Relaxed surfaces of ErPt3Ga2 (P63/mmc)

Miller indices refer to the conventional cell with roughly a = 4.4 Å, c = 12.3 Å. A slab's termination, or an adsorbate's site, needn't be the most stable one. Unless it was free, the lattice is the bulk crystal's, which may come from another functional.

A (0001) slab (4 Er, 8 Ga and 12 Pt atoms), relaxed in RPBE:
24
Lattice="4.4313 0 0 0 7.6752 0 0 0 27.7612" pbc="T T F"
Pt 0 0.012 8.072
Ga 2.216 1.367 8.318
Ga 0 5.144 8.656
Pt 0 2.65 9.095
Pt 2.216 6.369 9.3
Er 2.216 3.803 10.638
Er 0 0.043 10.8
Pt 0 2.568 12.322
Pt 2.216 6.399 12.296
Ga 2.216 1.288 12.801
Ga 0 5.121 12.806
Pt 2.216 3.848 13.84
Pt 0 7.665 13.922
Ga 0 2.549 14.961
Ga 2.216 6.392 14.956
Pt 2.216 1.269 15.439
Pt 0 5.114 15.465
Er 2.216 3.795 16.961
Er 0 0.035 17.123
Pt 0 5.144 18.461
Pt 2.216 1.188 18.667
Ga 2.216 6.369 19.106
Ga 0 2.471 19.443
Pt 2.216 3.826 19.689

A (0001) slab with O added as an adsorbate (8 Er, 16 Ga, 1 O and 24 Pt atoms), relaxed in RPBE with the first 34 atoms held:
49
Lattice="4.4313 7.6752 0 -4.4313 7.6752 0 0 0 27.7612" pbc="T T F"
Pt 0 0.012 6.822
Pt 0 7.687 6.822
Ga -2.216 9.042 7.068
Ga 2.216 9.042 7.068
Ga 0 5.144 7.406
Ga 0 12.819 7.406
Pt 0 2.65 7.845
Pt 0 10.325 7.845
Pt -2.216 6.369 8.05
Pt 2.216 6.369 8.05
Er -2.216 11.478 9.388
Er 2.216 11.478 9.388
Er 0 0.043 9.55
Er 0 7.718 9.55
Pt -2.216 6.399 11.046
Pt 2.216 6.399 11.046
Pt 0 2.568 11.072
Pt 0 10.243 11.072
Ga 0 5.121 11.556
Ga -2.216 8.963 11.551
Ga 2.216 8.963 11.551
Ga 0 12.796 11.556
Pt -2.216 3.848 12.59
Pt 2.216 3.848 12.59
Pt 0 7.665 12.672
Pt 0 15.34 12.672
Ga 0 2.549 13.711
Ga -2.216 6.392 13.706
Ga 2.216 6.392 13.706
Ga 0 10.225 13.711
Pt 0 5.114 14.215
Pt -2.216 8.944 14.189
Pt 2.216 8.944 14.189
Pt 0 12.789 14.215
Er -1.942 3.631 15.875
Er 1.941 3.631 15.875
Er 0 0.394 16.044
Er -0.001 7.887 16.043
O 0 2.563 16.313
Pt 0 12.887 17.094
Pt -0.001 5.417 17.387
Ga -2.303 6.431 17.881
Ga 2.301 6.431 17.879
Pt -2.075 8.894 17.913
Pt 2.073 8.894 17.911
Ga -0.001 10.385 18.415
Ga -0.001 2.658 18.495
Pt -2.238 3.971 18.571
Pt 2.237 3.971 18.571

A (0001) slab with CO added as an adsorbate (1 C, 8 Er, 16 Ga, 1 O and 24 Pt atoms), relaxed in RPBE with the first 34 atoms held:
50
Lattice="4.4313 7.6752 0 -4.4313 7.6752 0 0 0 27.7612" pbc="T T F"
Pt 0 0.012 6.822
Pt 0 7.687 6.822
Ga -2.216 9.042 7.068
Ga 2.216 9.042 7.068
Ga 0 5.144 7.406
Ga 0 12.819 7.406
Pt 0 2.65 7.845
Pt 0 10.325 7.845
Pt -2.216 6.369 8.05
Pt 2.216 6.369 8.05
Er -2.216 11.478 9.388
Er 2.216 11.478 9.388
Er 0 0.043 9.55
Er 0 7.718 9.55
Pt -2.216 6.399 11.046
Pt 2.216 6.399 11.046
Pt 0 2.568 11.072
Pt 0 10.243 11.072
Ga 0 5.121 11.556
Ga -2.216 8.963 11.551
Ga 2.216 8.963 11.551
Ga 0 12.796 11.556
Pt -2.216 3.848 12.59
Pt 2.216 3.848 12.59
Pt 0 7.665 12.672
Pt 0 15.34 12.672
Ga 0 2.549 13.711
Ga -2.216 6.392 13.706
Ga 2.216 6.392 13.706
Ga 0 10.225 13.711
Pt 0 5.114 14.215
Pt -2.216 8.944 14.189
Pt 2.216 8.944 14.189
Pt 0 12.789 14.215
Er 2.216 11.444 15.699
Er -2.216 11.48 15.72
Er 0.056 7.722 15.892
Er 4.375 7.722 15.892
Pt 0.017 5.121 17.206
Pt -0.017 12.796 17.206
Pt -2.216 8.954 17.341
Pt 2.216 8.824 17.559
Ga -2.215 6.392 17.759
Ga 2.216 6.306 17.86
Ga 0.048 2.515 18.207
Ga -0.048 10.19 18.207
Pt 2.216 11.485 18.396
Pt 2.216 3.839 18.812
C 2.217 4.04 20.716
O 2.216 4.165 21.868

A (0001) slab with CO added as an adsorbate (1 C, 8 Er, 16 Ga, 1 O and 24 Pt atoms), relaxed in RPBE with the first 34 atoms held:
50
Lattice="4.4313 7.6752 0 -4.4313 7.6752 0 0 0 27.7612" pbc="T T F"
Pt 0 0.012 6.822
Pt 0 7.687 6.822
Ga -2.216 9.042 7.068
Ga 2.216 9.042 7.068
Ga 0 5.144 7.406
Ga 0 12.819 7.406
Pt 0 2.65 7.845
Pt 0 10.325 7.845
Pt -2.216 6.369 8.05
Pt 2.216 6.369 8.05
Er -2.216 11.478 9.388
Er 2.216 11.478 9.388
Er 0 0.043 9.55
Er 0 7.718 9.55
Pt -2.216 6.399 11.046
Pt 2.216 6.399 11.046
Pt 0 2.568 11.072
Pt 0 10.243 11.072
Ga 0 5.121 11.556
Ga -2.216 8.963 11.551
Ga 2.216 8.963 11.551
Ga 0 12.796 11.556
Pt -2.216 3.848 12.59
Pt 2.216 3.848 12.59
Pt 0 7.665 12.672
Pt 0 15.34 12.672
Ga 0 2.549 13.711
Ga -2.216 6.392 13.706
Ga 2.216 6.392 13.706
Ga 0 10.225 13.711
Pt 0 5.114 14.215
Pt -2.216 8.944 14.189
Pt 2.216 8.944 14.189
Pt 0 12.789 14.215
Er -2.206 3.821 15.69
Er -2.233 11.461 15.742
Er -4.383 7.697 15.82
Er -0.051 7.708 15.841
Pt 2.202 8.903 17.272
Pt -0.032 12.774 17.268
Pt 0.017 5.229 17.432
Pt -2.208 8.864 17.407
Ga 2.316 6.44 17.608
Ga -2.276 6.361 17.844
Ga -0.017 10.126 18.111
Ga -0.05 2.23 18.223
Pt 2.185 11.442 18.393
Pt 2.136 3.73 18.572
C 0.719 4.932 19.403
O 0.443 5.338 20.479

A (0001) slab (8 Er, 16 Ga and 24 Pt atoms), relaxed in RPBE with the first 34 atoms held:
48
Lattice="4.4313 7.6752 0 -4.4313 7.6752 0 0 0 27.7612" pbc="T T F"
Pt 0 0.012 6.822
Pt 0 7.687 6.822
Ga -2.216 9.042 7.068
Ga 2.216 9.042 7.068
Ga 0 5.144 7.406
Ga 0 12.819 7.406
Pt 0 2.65 7.845
Pt 0 10.325 7.845
Pt -2.216 6.369 8.05
Pt 2.216 6.369 8.05
Er -2.216 11.478 9.388
Er 2.216 11.478 9.388
Er 0 0.043 9.55
Er 0 7.718 9.55
Pt -2.216 6.399 11.046
Pt 2.216 6.399 11.046
Pt 0 2.568 11.072
Pt 0 10.243 11.072
Ga 0 5.121 11.556
Ga -2.216 8.963 11.551
Ga 2.216 8.963 11.551
Ga 0 12.796 11.556
Pt -2.216 3.848 12.59
Pt 2.216 3.848 12.59
Pt 0 7.665 12.672
Pt 0 15.34 12.672
Ga 0 2.549 13.711
Ga -2.216 6.392 13.706
Ga 2.216 6.392 13.706
Ga 0 10.225 13.711
Pt 0 5.114 14.215
Pt -2.216 8.944 14.189
Pt 2.216 8.944 14.189
Pt 0 12.789 14.215
Er -2.216 11.473 15.713
Er 2.216 11.464 15.713
Er -0.008 0.032 15.883
Er 0.008 7.707 15.883
Pt -0.002 5.149 17.225
Pt 0.003 12.824 17.225
Pt -2.216 8.868 17.428
Pt 2.216 8.852 17.46
Ga -2.216 6.369 17.832
Ga 2.216 6.366 17.856
Ga 0.006 2.462 18.235
Ga -0.006 10.137 18.235
Pt -2.216 11.499 18.434
Pt 2.216 11.485 18.43

A (0001) slab (4 Er, 8 Ga and 12 Pt atoms), relaxed in r2SCAN:
24
Lattice="4.3532 0 0 0 7.5399 0 0 0 27.5949" pbc="T T F"
Pt 0 0.012 8.077
Ga 2.177 1.343 8.327
Ga 0 5.055 8.661
Pt 0 2.602 9.084
Pt 2.177 6.258 9.29
Er 2.177 3.737 10.601
Er 0 0.047 10.762
Pt 2.177 6.289 12.239
Pt 0 2.524 12.267
Ga 2.177 1.269 12.737
Ga 0 5.032 12.746
Pt 2.177 3.782 13.757
Pt 0 7.527 13.838
Ga 2.177 6.277 14.849
Ga 0 2.501 14.858
Pt 2.177 1.246 15.328
Pt 0 5.02 15.355
Er 2.177 3.723 16.833
Er 0 0.033 16.994
Pt 0 5.052 18.305
Pt 2.177 1.168 18.511
Ga 2.177 6.255 18.934
Ga 0 2.427 19.268
Pt 2.177 3.758 19.518

A (0001) slab (2 Er, 4 Ga and 6 Pt atoms), relaxed in r2SCAN with the first 5 atoms held:
12
Lattice="4.3532 0 0 -2.1766 3.77 0 0 0 26.0637" pbc="T T F"
Pt 0 0 10.719
Ga 2.177 1.257 11.768
Pt 0 2.513 12.266
Er 0 0 13.797
Pt 0 2.513 15.329
Er 0 0 7.789
Pt 2.177 1.257 9.033
Ga 0 2.513 9.671
Ga 2.177 1.257 15.712
Pt 0 0 16.836
Ga 0 2.513 18.067
Pt 2.177 1.257 18.157

A (10-14) slab (10 Er, 20 Ga and 30 Pt atoms), relaxed in r2SCAN:
60
Lattice="4.3532 0 0 0 19.4694 0 0 0 26.3731" pbc="T T F"
Ga 2.177 3.428 7.661
Pt 0 18.52 8.077
Ga 0 9.164 8.331
Ga 0 12.191 8.26
Pt 2.177 13.542 8.287
Er 0 15.554 8.443
Pt 2.177 1.038 8.514
Er 0 5.949 8.504
Pt 2.177 10.681 8.548
Pt 0 3.012 8.758
Pt 2.177 7.844 8.859
Ga 2.177 17.829 9.007
Ga 0 0.692 9.938
Pt 2.177 15.599 10.329
Pt 0 10.684 10.521
Er 2.177 2.888 10.763
Ga 2.177 6.181 10.77
Er 2.177 12.632 10.8
Pt 0 17.49 10.838
Pt 0 7.792 10.859
Ga 2.177 9.437 10.9
Pt 0 4.874 11.157
Pt 2.177 19.424 11.202
Ga 0 14.926 11.579
Ga 2.177 17.177 12.378
Pt 2.177 7.789 12.843
Pt 0 12.651 12.756
Er 0 0.014 13.113
Ga 0 3.252 13.151
Pt 2.177 4.869 13.187
Ga 0 6.487 13.222
Pt 2.177 14.604 13.187
Er 0 9.724 13.26
Pt 2.177 1.95 13.53
Pt 0 16.557 13.617
Ga 2.177 12.031 13.995
Ga 0 14.283 14.794
Pt 0 4.865 15.216
Pt 2.177 9.784 15.171
Ga 2.177 0.302 15.473
Pt 0 1.947 15.514
Pt 0 11.718 15.535
Ga 2.177 3.558 15.603
Er 2.177 6.851 15.61
Er 2.177 16.577 15.573
Pt 0 18.524 15.852
Pt 2.177 13.609 16.044
Ga 0 9.047 16.435
Ga 2.177 11.38 17.366
Pt 2.177 1.895 17.514
Pt 0 6.727 17.616
Pt 2.177 18.527 17.825
Er 0 3.79 17.869
Pt 2.177 8.7 17.859
Er 0 13.654 17.93
Ga 0 0.575 18.042
Pt 2.177 15.666 18.086
Ga 0 17.017 18.113
Pt 0 10.689 18.296
Ga 2.177 6.31 18.712

A (10-12) slab (8 Er, 16 Ga and 24 Pt atoms), relaxed in r2SCAN:
48
Lattice="4.3532 0 0 0 14.4397 0 0 0 28.1644" pbc="T T F"
Er 2.177 0.491 7.85
Ga 0 3.282 7.9
Pt 0 13.082 8.205
Ga 2.177 11.783 8.622
Pt 2.177 3.152 9.152
Pt 0 5.402 9.223
Pt 0 10.508 9.372
Pt 0 1.182 9.525
Ga 2.177 8.996 9.665
Pt 0 7.918 10.547
Ga 0 3.504 10.833
Er 2.177 5.95 10.816
Ga 2.177 1.056 10.879
Er 0 13.046 10.913
Pt 2.177 11.152 11.243
Ga 0 10.068 12.001
Pt 2.177 3.274 12.148
Pt 0 1.3 12.488
Pt 2.177 8.53 12.507
Pt 2.177 13.749 12.748
Ga 0 7.012 12.938
Pt 2.177 5.911 13.767
Er 0 3.958 14.026
Ga 2.177 1.547 14.062
Er 2.177 11.141 14.139
Ga 0 13.552 14.102
Pt 0 9.189 14.398
Ga 2.177 8.088 15.226
Pt 0 1.351 15.416
Pt 0 6.569 15.658
Pt 2.177 13.8 15.676
Pt 0 11.825 16.017
Ga 2.177 5.032 16.163
Pt 0 3.948 16.921
Er 2.177 2.053 17.251
Er 0 9.15 17.348
Ga 2.177 11.596 17.331
Ga 0 14.043 17.286
Pt 2.177 7.182 17.617
Ga 0 6.103 18.499
Pt 2.177 13.918 18.639
Pt 2.177 4.591 18.793
Pt 2.177 9.697 18.941
Pt 0 11.947 19.013
Ga 0 3.316 19.542
Pt 2.177 2.018 19.959
Er 0 0.169 20.315
Ga 2.177 11.818 20.264

A (10-13) slab (16 Er, 32 Ga and 48 Pt atoms), relaxed in r2SCAN:
96
Lattice="8.7064 0 0 2.1766 16.7203 0 0 0 26.3866" pbc="T T F"
Pt 8.705 4.593 7.971
Pt 2.065 6.587 8.146
Pt 6.644 6.583 8.147
Er 4.431 16.241 8.411
Er 8.627 16.244 8.411
Pt 6.53 14.325 8.493
Pt 2.176 14.382 8.495
Ga 4.351 1.942 8.563
Ga 4.34 13.013 8.675
Ga 8.719 13.01 8.676
Ga 8.706 2.214 8.783
Ga 2.236 4.306 9.038
Ga 6.468 4.303 9.035
Pt 2.176 11.626 9.147
Ga 4.355 10.059 9.176
Ga 8.705 10.061 9.196
Pt 6.532 11.611 9.155
Er 4.352 6.75 9.657
Er 8.709 6.846 9.813
Pt 2.191 8.864 9.833
Pt 6.515 8.852 9.838
Pt 8.705 0.013 10.106
Pt 2.204 1.929 10.252
Pt 6.5 1.93 10.251
Pt 4.352 3.864 10.317
Pt 6.529 16.639 10.296
Pt 8.71 3.962 10.703
Pt 4.351 11.895 11.118
Pt 8.71 11.9 11.124
Er 2.177 13.849 11.131
Er 6.53 13.847 11.149
Ga 4.319 16.265 11.546
Ga 8.74 16.262 11.544
Ga 6.528 10.697 11.641
Ga 2.179 10.679 11.651
Pt 4.344 9.057 11.866
Pt 8.716 9.083 11.888
Ga 4.351 1.869 11.99
Ga 8.707 1.852 12.021
Ga 2.184 7.503 12.008
Ga 6.522 7.486 11.992
Er 2.222 4.224 12.416
Er 6.484 4.216 12.407
Pt 4.349 6.202 12.51
Pt 8.71 6.221 12.581
Pt 4.342 14.188 13.08
Pt 8.718 14.19 13.083
Pt 2.176 16.171 13.121
Pt 2.188 1.402 13.306
Pt 6.518 1.401 13.304
Pt 6.53 16.139 13.266
Pt 6.526 9.369 13.805
Pt 2.181 9.388 13.876
Er 4.308 11.366 13.97
Er 8.753 11.374 13.98
Ga 4.345 8.087 14.379
Ga 8.714 8.105 14.395
Ga 2.179 13.722 14.397
Ga 6.529 13.738 14.366
Pt 2.186 6.533 14.521
Pt 6.52 6.507 14.499
Ga 4.351 4.911 14.736
Ga 8.708 4.893 14.746
Ga 4.388 16.046 14.841
Ga 8.672 16.048 14.843
Er 8.706 1.743 15.238
Er 4.353 1.742 15.256
Pt 2.179 3.695 15.269
Pt 6.526 3.69 15.262
Pt 6.526 11.629 15.683
Pt 2.178 11.727 16.07
Pt 4.325 13.661 16.134
Pt 8.736 13.66 16.136
Pt 2.177 15.671 16.091
Pt 6.531 15.577 16.281
Pt 8.721 6.739 16.548
Pt 4.339 6.726 16.554
Er 6.527 8.745 16.574
Er 2.178 8.841 16.73
Pt 4.354 3.964 17.24
Pt 8.704 3.979 17.232
Ga 2.175 5.531 17.211
Ga 6.531 5.529 17.191
Ga 4.294 11.284 17.349
Ga 8.768 11.288 17.352
Ga 6.53 13.376 17.604
Ga 2.19 2.578 17.712
Ga 6.517 2.58 17.71
Ga 2.179 13.648 17.823
Pt 4.354 1.208 17.892
Pt 8.706 1.265 17.893
Er 4.275 16.069 17.976
Er 8.786 16.067 17.976
Pt 4.465 9.004 18.241
Pt 8.592 9.007 18.24
Pt 6.531 10.997 18.416
